Relaxed structures: W3Ir on amorphous SiO2

The learned potential PET-MAD made the oxide and the electrode by melting and quenching. DFT then relaxed the atoms toward forces of 0.1 eV/Å.

A periodic stack of oxide and electrode (Ir20O68Si34W59), relaxed in r2SCAN:
181
Lattice="10.5 0 0 0 10.5 0 0 0 25.1703" pbc="T T T"
O 6.045 4.001 0.102
Si 6.569 5.458 0.525
Si 3.881 6.539 0.486
O 8.968 3.196 0.59
O 3.029 5.153 0.71
O 5.412 10.214 0.805
O 7.98 10.392 0.939
Si 4.128 0.718 1.026
O 5.339 6.286 1.11
Si 0.378 7.653 1.066
O 9.254 7.728 1.118
O 0.945 3.375 1.237
O 0.737 6.081 1.183
O 3.281 7.759 1.326
O 2.832 10.342 1.424
Si 1.672 4.818 1.542
O 7.787 5.462 1.587
Si 9.984 2.842 1.792
O 9.849 1.244 2.206
O 4.337 1.814 2.201
Si 8.457 6.795 2.172
Si 2.664 8.95 2.205
O 1.082 8.546 2.253
Si 8.363 0.518 2.39
O 7.447 1.803 2.727
O 7.252 7.631 2.832
O 9.56 3.766 3.048
O 1.908 4.7 3.145
O 9.603 6.474 3.252
O 5.769 3.625 3.591
O 3.468 9.198 3.625
O 8.063 9.951 3.617
Si 4.608 2.424 3.683
O 3.53 6.719 3.993
Si 6.899 2.504 4.078
Si 7.399 8.533 4.157
O 3.207 2.776 4.406
Si 2.008 3.858 4.529
O 5.663 1.506 4.597
Si 4.224 8.111 4.585
Si 9.572 3.735 4.665
O 5.823 8.461 4.746
Si 9.75 6.718 4.834
O 8.17 2.927 5.021
O 0.59 3.16 4.961
O 0.834 7.115 5.093
O 8.543 7.815 5.13
Si 2.394 6.597 5.224
O 9.492 5.196 5.411
O 2.366 5.023 5.617
O 3.328 7.786 6.024
Ir 8.568 8.114 8.236
W 3.104 7.347 8.346
W 9.212 10.475 8.317
W 10.074 4.948 8.438
Ir 7.538 5.282 8.362
W 6.03 7.652 8.417
Ir 10.29 2.341 8.53
Ir 2.205 4.857 8.517
W 0.613 7.637 8.466
W 6.635 10.422 8.455
W 2.537 2.107 8.616
W 7.583 2.67 8.553
W 4.987 5.093 8.631
W 1.435 10.128 8.563
Ir 5.045 1.97 8.853
W 4.346 9.554 9.323
Ir 9.103 6.48 10.3
W 8.877 3.822 10.464
W 8.328 0.918 10.557
W 3.783 4.015 10.551
W 1.559 6.188 10.586
W 7.114 8.56 10.58
W 10.009 8.852 10.607
W 0.434 0.887 10.651
Ir 1.112 3.409 10.657
W 6.653 5.682 10.729
W 4.34 7 10.697
W 3.111 0.988 10.806
W 2.161 8.838 10.763
Ir 6.298 3.066 10.944
W 5.746 0.379 11.051
W 10.254 5.11 12.378
W 9.79 2.22 12.79
W 2.416 4.95 12.786
W 8.344 7.294 12.781
W 7.253 1.736 12.927
W 1.97 2.301 12.854
W 5.071 4.593 12.934
Ir 0.562 7.633 12.938
W 4.042 9.813 12.919
W 9.252 9.954 12.874
Ir 4.576 2.042 12.995
Ir 7.715 4.379 12.961
W 5.767 7.192 12.965
W 3.138 7.391 13.047
W 1.364 10.205 12.95
Ir 6.678 9.536 13.202
Ir 0.715 3.75 14.623
W 9.453 5.957 14.787
Ir 3.117 0.893 14.926
W 8.248 0.604 15.141
W 0.325 1.076 15.131
W 6.1 3.253 15.147
W 3.346 3.485 15.089
W 5.626 0.488 15.195
W 8.774 3.215 15.234
W 6.842 5.888 15.156
W 10.197 8.644 15.202
W 2.323 8.896 15.159
W 4.213 5.896 15.275
W 1.504 6.162 15.305
W 4.961 8.33 15.359
W 7.613 8.478 15.387
W 1.645 2.24 16.957
W 0.141 4.737 17.104
W 4.305 2.062 17.232
Ir 7.975 4.709 17.211
W 6.95 1.776 17.267
W 5.354 4.55 17.342
W 9.468 7.326 17.31
W 3.126 9.957 17.325
Ir 0.536 10.074 17.273
Ir 2.736 4.777 17.358
Ir 1.609 7.473 17.394
W 9.591 2.111 17.473
W 8.405 9.726 17.472
Ir 4.183 7.152 17.643
Ir 5.739 9.654 17.634
W 6.664 7.109 17.802
O 7.116 1.197 19.433
O 6.818 6.988 19.714
O 9.441 2.264 19.828
Si 6.346 10.156 19.801
O 1.872 2.32 20.029
O 4.543 2.92 20.348
Si 7.939 2.051 20.535
O 1.393 6.141 20.567
Si 0.363 2.397 20.659
O 7.15 3.433 20.713
O 7.585 9.42 20.788
Si 3.127 2.583 21.067
O 5.407 5.322 21.148
Si 5.65 3.743 21.244
Si 6.442 6.586 21.218
O 5.641 0.13 21.282
O 0.192 3.856 21.377
O 0.328 1.137 21.646
Si 1.409 4.893 21.67
O 3.147 7.75 21.732
O 2.715 3.96 21.833
Si 1.649 7.204 21.81
O 7.971 1.201 21.921
O 7.811 6.061 21.93
O 3.319 1.376 22.098
O 5.68 7.73 22.13
O 0.667 8.435 22.14
Si 7.064 10.311 22.075
O 5.438 3.224 22.772
O 1.426 5.968 22.912
Si 4.257 8.04 22.869
Si 0.251 0.935 23.238
O 7.871 3.368 23.426
Si 8.42 6.222 23.414
O 3.99 9.581 23.362
Si 3.235 0.523 23.459
O 9.059 7.685 23.466
Si 10.322 8.648 23.52
O 6.951 9.832 23.632
O 9.778 10.183 23.577
O 1.661 0.394 23.789
O 10.356 2.4 23.803
O 9.537 5.104 23.891
Si 6.418 3.041 24.037
O 4.033 7.015 24.112
Si 9.261 3.526 24.207
O 7.138 6.211 24.39
O 3.828 1.358 24.731
O 6.514 1.59 24.66
O 0.767 8.279 24.791
Si 6.737 0.071 25.084

A periodic stack of oxide and electrode (Ir20O68Si34W59), relaxed in r2SCAN:
181
Lattice="10.5 0 0 0 10.5 0 0 0 27.208" pbc="T T T"
O 5.253 6.179 0.326
Si 3.304 9.288 0.379
O 9.237 4.668 0.564
Si 5.054 4.629 0.766
Si 0.128 5.502 0.763
O 7.082 0.393 0.859
O 6.548 4.006 0.858
O 1.435 4.548 0.949
Si 5.817 7.59 0.908
O 4.514 8.531 1.15
O 2.458 10.153 1.428
Si 8.056 4.003 1.478
O 8.482 2.471 1.738
O 2.47 2.255 1.832
Si 2.451 3.859 2.023
O 3.975 4.489 1.984
O 10.425 6.464 2.045
Si 7.826 1.044 2.145
O 6.708 7.254 2.213
Si 2.306 0.806 2.55
O 8.954 10.49 2.593
O 7.913 4.87 2.827
O 0.863 0.668 3.256
O 6.754 1.309 3.31
Si 7.326 6.284 3.364
O 1.823 4.163 3.474
Si 10.217 7.089 3.528
O 0.127 8.643 3.468
Si 10.145 10.174 3.645
O 3.443 0.603 3.676
O 8.65 6.989 3.999
O 6.074 5.928 4.313
O 0.725 6.324 4.545
Si 1.859 5.181 4.723
O 3.355 5.773 4.8
Si 6.485 1.079 4.892
Si 3.686 1.011 5.231
Si 4.806 6.337 5.241
O 6.249 9.998 5.161
O 9.633 10.374 5.154
O 5.092 1.847 5.276
O 4.689 7.929 5.308
O 2.411 1.873 5.702
O 7.739 1.621 5.753
O 10.232 2.202 6.029
O 1.459 4.285 6.023
Si 5.198 9.222 6.182
O 3.86 10.21 6.172
Si 9.157 0.958 6.304
Si 1.212 2.71 6.356
O 5.161 5.679 6.678
O 1.333 2.611 7.99
Ir 6.194 8.584 8.233
W 6.019 6.129 8.276
Ir 0.747 8.776 8.44
Ir 8.894 10.369 8.43
Ir 8.329 5.265 8.628
Ir 6.536 1.044 8.738
W 8.891 7.773 8.694
W 1.928 4.135 9.102
Ir 0.554 6.267 9.196
W 2.963 7.69 9.224
W 0.18 1.421 9.521
W 6.61 3.345 9.631
Ir 2.543 0.029 9.669
Ir 4.296 4.926 9.691
W 4.097 2.259 9.937
W 4.99 10.049 10.052
W 9.965 3.995 10.315
Ir 7.639 8.786 10.515
W 5.289 7.407 10.623
W 8.09 0.982 10.705
W 0.342 9.599 10.745
W 7.389 5.694 10.959
W 2.327 6.036 11.236
W 9.723 6.966 11.347
W 2.014 3.243 11.508
Ir 2.909 8.687 11.559
W 5.486 1.826 11.982
W 3.065 0.761 12.24
W 10.052 1.698 12.158
W 7.712 3.376 12.168
W 4.956 4.45 12.197
W 9.02 9.455 12.644
W 5.494 9.553 12.642
W 10.197 4.679 12.743
Ir 7.017 7.496 12.807
W 4.194 6.846 13.118
W 1.203 7.339 13.239
Ir 1.048 10.098 13.323
W 7.564 0.974 13.501
W 2.355 4.862 13.688
Ir 3.76 2.64 13.963
W 1.041 2.502 14.119
W 7.474 5.266 14.095
Ir 9.27 7.097 14.062
W 3.186 9.048 14.275
W 6.216 3.025 14.558
W 9.01 3.023 14.693
W 5.14 0.418 14.826
W 9.843 0.393 15.015
W 7.762 9.245 14.98
W 4.626 5.131 15.236
W 5.48 7.948 15.157
W 0.028 5.236 15.432
W 2.325 0.745 15.65
W 0.392 8.344 15.626
W 2.626 6.771 15.766
W 2.371 3.592 16.173
W 8.052 6.925 16.444
W 7.554 1.486 16.47
W 4.692 2.238 16.724
W 10.492 2.25 16.926
Ir 6.637 4.396 16.879
W 3.635 9.429 16.985
W 6.242 9.664 17.178
W 5.404 6.837 17.445
W 9.075 4.266 17.493
W 8.863 9.826 17.467
W 3.956 4.754 17.783
Ir 1.049 5.005 17.882
W 10.129 7.116 17.934
Ir 0.904 9.958 17.851
W 2.448 1.514 18.102
W 2.223 7.554 18.179
W 6.676 2.516 18.611
Ir 4.796 0.679 18.851
W 8.964 1.521 18.907
Ir 7.384 8.045 18.859
W 4.921 8.542 19.276
O 9.317 7.57 19.688
Ir 3.727 6.417 19.771
Si 0.68 10.129 20.127
O 1.798 0.849 20.64
O 9.736 0.424 20.794
O 0.834 3.403 20.786
Si 10.04 7.553 21.129
O 0.577 8.816 21.181
O 0.324 6.137 21.27
Si 1.523 2.141 21.594
Si 0.14 4.589 21.691
O 9.086 4.202 21.763
O 6.514 3.824 22.249
O 8.799 7.612 22.153
O 2.791 2.822 22.343
Si 9.601 0.794 22.423
O 3.576 8.03 22.435
O 8.288 1.731 22.461
Si 8.037 3.303 22.592
O 0.463 1.615 22.728
O 6.347 8.587 22.748
O 3.314 5.435 22.879
O 0.873 4.455 23.14
Si 7.582 7.612 23.206
Si 2.446 4.112 23.296
Si 4.84 8.63 23.341
O 6.89 6.187 23.425
O 9.44 10.151 23.533
Si 3.285 6.883 23.617
Si 6.568 4.651 23.694
O 4.457 10.097 23.859
O 7.943 3.853 24.148
O 4.587 7.439 24.476
O 5.305 4.439 24.629
O 1.988 6.91 24.562
O 8.25 8.096 24.589
O 2.79 3.721 24.808
Si 9.337 9.258 24.898
O 4.674 1.897 25.022
O 0.287 8.677 25.249
Si 4.816 0.323 25.264
Si 4.281 3.407 25.341
O 6.352 10.485 25.579
Si 1.254 7.545 25.877
O 8.78 10.014 26.214
O 3.874 10.301 26.455
O 0.405 6.413 26.65
Si 7.262 9.931 26.793
O 4.285 3.727 26.887
O 2.338 8.205 26.867
O 6.807 8.408 27.121

A periodic stack of oxide and electrode (Ir20O68Si34W59), relaxed in r2SCAN:
181
Lattice="10.5 0 0 0 10.5 0 0 0 27.8354" pbc="T T T"
O 7.975 8.304 0.691
Si 9.389 7.504 0.878
O 2.854 0.146 1.111
Si 6.477 8.755 1.075
O 10.37 8.663 1.396
Si 5.465 1.206 1.484
O 6.271 10.307 1.636
O 6.113 2.652 1.963
O 9.576 6.306 1.992
O 6.106 7.643 2.16
O 0.733 0.348 2.318
Si 2.326 0.692 2.588
O 4.189 1.546 2.595
O 3.885 4.306 2.699
O 1.654 5.933 2.703
Si 10.303 9.624 2.67
Si 4.862 3.05 2.99
O 10.485 4.028 3.087
Si 0.088 5.646 3.12
O 8.822 10.197 3.098
O 1.874 2.138 3.316
Si 3.053 5.552 3.414
O 3.985 6.86 3.39
Si 5.528 7.269 3.581
O 2.87 10.073 3.66
Si 0.5 2.774 3.975
O 0.331 8.838 4
O 9.621 1.936 4.206
O 6.31 6.05 4.32
Si 8.699 0.62 4.447
O 5.405 3.142 4.487
O 5.747 8.568 4.528
O 10.3 6.117 4.644
O 7.122 0.802 4.833
O 2.764 5.199 4.971
Si 3.11 10.052 5.253
O 4.344 0.644 5.437
O 1.075 3.238 5.443
Si 0.22 9.375 5.525
O 9.44 10.352 5.671
Si 5.916 0.686 5.937
Si 6.682 6.003 5.914
O 1.603 10.172 5.906
O 3.687 8.712 5.995
Si 5.258 3.333 6.091
Si 2.303 4.088 6.053
O 8.229 6.282 6.121
Si 5.293 8.526 6.099
Si 9.883 6.36 6.248
O 3.681 3.291 6.435
O 10.309 8.071 6.428
O 6.113 4.617 6.513
O 5.809 7.14 6.706
O 6.008 2.065 6.809
O 6.028 9.806 6.805
O 1.888 4.647 7.515
W 0.378 5.728 8.603
W 9.984 8.195 8.591
Ir 2.811 0.109 9.045
Ir 8.49 10.307 9.087
W 2.797 3.965 9.241
Ir 2.104 7.991 9.181
W 7.048 2.53 9.302
W 7.622 7.395 9.403
Ir 8.607 4.775 9.527
W 9.603 1.992 9.732
W 5.959 10.003 9.659
W 5.26 4.7 9.922
W 4.504 1.766 10.123
Ir 5.023 7.342 10.175
W 0.605 9.623 10.547
W 1.664 1.749 10.618
W 2.755 6.056 10.653
W 0.633 4.17 10.819
W 0.05 7.024 11.039
W 3.575 9.348 11.009
W 8.572 8.94 11.242
W 7.286 0.912 11.343
W 7.329 6.096 11.538
W 8.677 3.433 11.789
W 6.095 3.406 11.878
W 3.419 3.496 12.12
W 6.124 8.622 12.132
Ir 9.808 0.993 12.167
W 4.955 0.821 12.562
Ir 2.152 7.952 12.726
W 1.904 0.208 12.757
W 4.647 5.894 12.8
Ir 9.733 5.289 13.011
W 1.723 5.494 13.092
Ir 10.328 9.106 13.173
W 0.927 2.942 13.263
Ir 8.341 7.377 13.586
W 7.813 10.054 13.807
Ir 7.707 2.123 13.916
W 4.153 9.235 13.942
W 7.201 4.969 13.982
W 5.158 3.146 14.285
Ir 3.025 1.66 14.482
Ir 5.997 7.528 14.65
W 10.376 0.965 14.823
W 0.254 7.037 14.877
W 2.852 4.306 15.108
W 3.138 6.868 15.131
Ir 1.624 9.308 15.139
W 9.627 3.821 15.262
W 5.626 0.713 15.447
W 5.313 5.408 15.936
W 9.446 9.116 15.866
W 8.335 6.291 16.148
Ir 7.959 0.762 16.344
W 7.213 3.392 16.259
W 1.271 2.704 16.404
Ir 4.554 8.794 16.505
W 3.006 0.311 16.674
W 0.674 5.491 16.878
W 4.488 2.676 16.952
W 7.081 8.477 16.958
W 2.175 7.943 17.482
Ir 0.529 10.39 17.496
W 9.697 2.144 17.818
W 3.269 4.849 17.938
W 5.66 0.132 18.048
W 9.958 7.745 18.134
W 8.753 4.829 18.2
Ir 4.806 6.851 18.195
W 5.977 4.548 18.52
W 7.217 2.267 18.631
Ir 2.346 1.912 18.692
W 8.448 10.047 18.694
Ir 0.738 3.875 18.866
W 7.438 6.947 18.943
W 3.239 9.983 18.95
W 1.58 6.285 19.273
W 4.718 2.194 19.388
Si 0.167 8.517 20.451
O 8.011 9.943 20.6
O 0.625 10.074 20.902
O 6.997 7.507 21.107
O 1.613 7.742 21.069
Si 8.09 8.739 21.645
O 2.826 5.672 21.662
O 9.583 8.12 21.691
O 5.398 5.299 21.779
O 4.334 7.765 21.757
Si 5.717 6.896 21.976
O 1.222 1.839 22.106
Si 2.795 7.26 22.055
Si 0.717 0.309 22.317
O 3.465 3.277 22.361
Si 3.981 4.806 22.43
Si 2.03 2.865 23.054
O 7.569 9.117 23.131
O 9.889 0.184 23.313
O 1.155 4.193 23.474
O 6.159 7.027 23.528
O 1.629 9.991 23.456
O 2.5 7.37 23.644
O 4.028 5.295 23.991
Si 6.934 8.211 24.31
O 2.357 2.118 24.449
Si 0.337 10.002 24.501
Si 3.167 6.422 24.799
O 10.061 5.825 24.943
Si 0.782 4.747 24.979
O 10.447 8.561 25.122
O 5.863 9.07 25.168
O 8.059 7.554 25.267
O 2.027 5.601 25.599
Si 9.608 7.245 25.626
O 0.516 0.624 25.673
Si 1.412 1.985 25.762
O 3.99 7.341 25.837
O 0.559 3.383 25.87
Si 4.718 8.728 26.267
O 3.621 9.922 26.451
O 2.421 1.797 26.999
O 9.789 7.02 27.224
Si 3.406 0.634 27.519
O 5.464 8.552 27.682
O 4.877 1.289 27.823
